Relaxed surfaces of MnNCu (P4/mmm)

Miller indices refer to the conventional cell with roughly a = 2.8 Å, c = 3.9 Å. A slab's termination, or an adsorbate's site, needn't be the most stable one. Unless it was free, the lattice is the bulk crystal's, which may come from another functional.

A (110) slab (6 Cu, 6 Mn and 6 N atoms), relaxed in r2SCAN:
18
Lattice="3.924 0 0 0 4.0124 0 0 0 24.3109" pbc="T T F"
Mn 0 0 7.071
N 0 2.006 7.113
Cu 1.962 2.006 7.147
Mn 0 2.006 9.084
N 0 0 9.197
Cu 1.962 0 9.15
N 0 2.006 11.138
Cu 1.962 2.006 11.137
Mn 0 0 11.161
N 0 0 13.174
Cu 1.962 0 13.174
Mn 0 2.006 13.151
N 0 2.006 15.114
Mn 0 0 15.227
Cu 1.962 2.006 15.16
N 0 0 17.197
Cu 1.962 0 17.163
Mn 0 2.006 17.24

A (001) slab (6 Cu, 6 Mn and 6 N atoms), relaxed in r2SCAN with the first 6 atoms held:
18
Lattice="4.0124 0 0 0 4.0124 0 0 0 24.0901" pbc="T T F"
Mn 0 0 11.064
N 2.006 0 11.064
N 0 2.006 11.064
Mn 2.006 2.006 11.064
Cu 2.006 0 13.026
Cu 0 2.006 13.026
Mn 0 0 7.171
N 2.006 0 7.151
N 0 2.006 7.151
Mn 2.006 2.006 7.171
Cu 2.006 0 9.102
Cu 0 2.006 9.102
N 2.006 0 14.957
N 0 2.006 14.957
Mn 0 0 15.07
Mn 2.006 2.006 15.07
Cu 2.006 0 16.991
Cu 0 2.006 16.991
